Relaxed structures: Imma BaAg2(121) on Fm-3m TiC(100)

1 cell of BaAg2(121) on 6 of TiC(100), with [1-11] along [011]; the film is strained by +2.9% and −3.8% in the plane and +0.5% along its normal. The learned potential PET-MAD placed the film on the substrate, for up to three pairs of terminations. DFT then relaxed up to 6 Å on each side of the interface, with the rest of the substrate held and the rest of the film rigid, and the same atoms of each slab alone.

The interface (16 Ag, 8 Ba, 36 C and 36 Ti atoms), relaxed in r2SCAN+rVV10:
96
Lattice="-6.1178 0 0 -3.0589 -9.1767 0 0 0 35.84" pbc="T T F"
C -6.119 -6.118 6.513
C -3.06 -6.118 6.513
C -6.119 -3.059 6.513
C -3.06 -3.059 6.513
C -3.06 0 6.513
C -0.001 0 6.513
Ti -7.649 -7.647 6.614
Ti -4.59 -7.647 6.614
Ti -4.59 -4.588 6.614
Ti -1.531 -4.588 6.614
Ti -4.59 -1.529 6.614
Ti -1.531 -1.529 6.614
Ti -6.119 -9.175 8.703
Ti -3.06 -9.175 8.703
C -7.649 -7.648 8.686
C -4.59 -7.648 8.686
Ti -6.119 -6.116 8.703
Ti -3.06 -6.116 8.703
C -4.59 -4.589 8.686
C -1.531 -4.589 8.686
Ti -6.119 -3.057 8.703
Ti -3.06 -3.057 8.703
C -4.59 -1.53 8.686
C -1.531 -1.53 8.686
Ti -7.648 -7.645 10.847
Ti -4.589 -7.645 10.847
C -6.118 -6.119 10.839
C -3.059 -6.119 10.839
Ti -4.589 -4.586 10.847
Ti -1.531 -4.586 10.847
C -6.118 -3.06 10.839
C -3.059 -3.06 10.839
Ti -4.589 -1.527 10.847
Ti -1.53 -1.527 10.847
C -3.059 -0.001 10.839
C 0 -0.001 10.839
Ti -6.119 -9.173 12.999
Ti -3.058 -9.173 12.999
C -7.647 -7.647 13.017
C -4.589 -7.646 13.023
Ti -6.117 -6.119 12.994
Ti -3.061 -6.118 12.998
C -4.589 -4.586 13.008
C -1.531 -4.586 13.019
Ti -6.117 -3.054 12.994
Ti -3.061 -3.053 12.993
C -4.589 -1.524 13.02
C -1.53 -1.524 13.017
Ti -4.584 -7.656 15.141
Ti -7.652 -7.646 15.147
Ti -4.589 -4.584 15.128
Ti -1.532 -4.585 15.118
Ti -4.593 -1.512 15.141
Ti -1.526 -1.519 15.14
C -6.115 -9.173 15.197
C -3.06 -9.171 15.199
C -6.12 -6.112 15.17
C -3.056 -6.116 15.187
C -6.122 -3.051 15.176
C -3.058 -3.054 15.169
Ti -6.113 -6.105 17.189
Ti -3.068 -6.105 17.241
Ti -6.119 -3.052 17.221
Ti -3.062 -3.051 17.191
Ti -9.17 -9.171 17.291
C -4.588 -4.585 17.3
Ti -3.053 0.001 17.265
C -7.641 -7.63 17.385
C -4.599 -7.64 17.417
C -1.533 -4.583 17.448
C -4.581 -1.519 17.383
C -1.534 -1.546 17.397
Ag -4.745 -4.269 19.512
Ag -4.816 -1.295 19.742
Ag -4.253 -8.561 19.812
Ba -7.23 -6.963 20.133
Ba -1.763 -2.799 20.22
Ag -4.09 -6.156 21.322
Ag -3.054 -0.389 22.001
Ag -2.07 -5.215 23.008
Ba -4.93 -3.448 22.964
Ba -3.031 -8.728 23.13
Ag -5.959 -6.929 23.285
Ag -1.905 -2.463 23.818
Ag -3.999 -6.101 25.227
Ba -2.978 -0.011 25.819
Ag -6.165 -1.721 25.897
Ba -7.045 -5.081 26.087
Ag -3.912 -3.397 26.207
Ag -2.934 -8.183 26.863
Ag -1.979 -2.506 28.037
Ag -6.982 -7.276 28.665
Ag -4.859 -9.022 28.852
Ba -3.828 -5.73 28.901
Ba -5.014 -1.447 29.161
Ag -6.828 -4.54 29.387

The strained slab of Imma BaAg2(121) alone (16 Ag and 8 Ba atoms), relaxed in r2SCAN+rVV10:
24
Lattice="-6.1178 0 0 -3.0589 -9.1767 0 0 0 23.04" pbc="T T F"
Ag -5.212 -4.061 6.645
Ba -7.061 -7.167 6.917
Ba -2.092 -2.875 7.141
Ag -4.148 -8.755 7.204
Ag -5.073 -1.324 7.373
Ag -3.964 -6.093 7.998
Ag -3.018 -0.425 9.172
Ag -2.004 -5.209 9.796
Ba -4.978 -3.536 9.969
Ag -5.873 -6.878 10.115
Ba -2.963 -8.584 10.211
Ag -1.913 -2.505 10.796
Ag -3.986 -6.069 12.19
Ba -6.024 -9.155 12.781
Ag -6.152 -1.689 12.86
Ba -7.033 -5.048 13.049
Ag -3.899 -3.364 13.169
Ag -2.921 -8.15 13.826
Ag -1.966 -2.474 15
Ag -6.969 -7.244 15.628
Ag -4.846 -8.989 15.815
Ba -3.816 -5.697 15.864
Ba -5.002 -1.414 16.124
Ag -6.815 -4.507 16.349
